Relaxed structures from a DFT study of gaseous MgH(vinyl); name: hydrido(vinyl)magnesium

They can include metastable forms and fragments. An ion may have rearranged or come apart. Learned potentials proposed many of the starting structures.

The neutral form of MgH(vinyl) (2 C, 4 H and 1 Mg atoms, singlet), relaxed in ωB97X-D3(BJ):
7
pbc="F F F"
Mg -0.804 -0.647 1.451
H -1.139 -0.992 3.083
C 0.742 0.557 -0.795
C -0.335 -0.187 -0.511
H 1.03 0.826 -1.813
H 1.408 0.948 -0.025
H -0.902 -0.503 -1.39

The cation of MgH(vinyl) (2 C, 4 H and 1 Mg atoms, charge +1, doublet), relaxed in ωB97X-D3(BJ):
7
pbc="F F F"
Mg -0.752 -0.584 1.441
H -1.153 -0.665 3.047
C 0.728 0.549 -0.768
C -0.121 -0.456 -0.725
H 0.541 1.399 -1.434
H 1.626 0.613 -0.152
H -0.869 -0.856 -1.409

The anion of MgH(vinyl) (2 C, 4 H and 1 Mg atoms, charge -1, doublet), relaxed in ωB97X-D3(BJ):
7
pbc="F F F"
Mg -0.148 -1.164 1.631
H -1.111 -0.059 2.649
C 0.053 0.629 -0.822
C 0.423 -0.571 -0.351
H 0.307 1.001 -1.822
H -0.537 1.322 -0.217
H 1.012 -1.158 -1.068

The neutral form of Mg(vinyl) (2 C, 3 H and 1 Mg atoms, doublet), relaxed in ωB97X-D3(BJ):
6
pbc="F F F"
Mg -0.032 0.866 -2.189
C -0.339 -0.01 0.651
C 0.444 -0.152 -0.424
H -1.228 0.622 0.648
H -0.148 -0.512 1.601
H 1.303 -0.814 -0.287

The cation of Mg(vinyl) (2 C, 3 H and 1 Mg atoms, charge +1, singlet), relaxed in ωB97X-D3(BJ):
6
pbc="F F F"
Mg -0.006 0.828 -2.149
C -0.354 -0.005 0.664
C 0.415 -0.133 -0.414
H -1.248 0.609 0.707
H -0.107 -0.533 1.584
H 1.3 -0.765 -0.391

The anion of Mg(vinyl) (2 C, 3 H and 1 Mg atoms, charge -1, singlet), relaxed in ωB97X-D3(BJ):
6
pbc="F F F"
Mg -0.196 -0.442 2.383
C -0.328 0.281 -0.59
C 0.495 -0.293 0.302
H -1.311 0.664 -0.294
H -0.103 0.416 -1.655
H 1.445 -0.626 -0.146
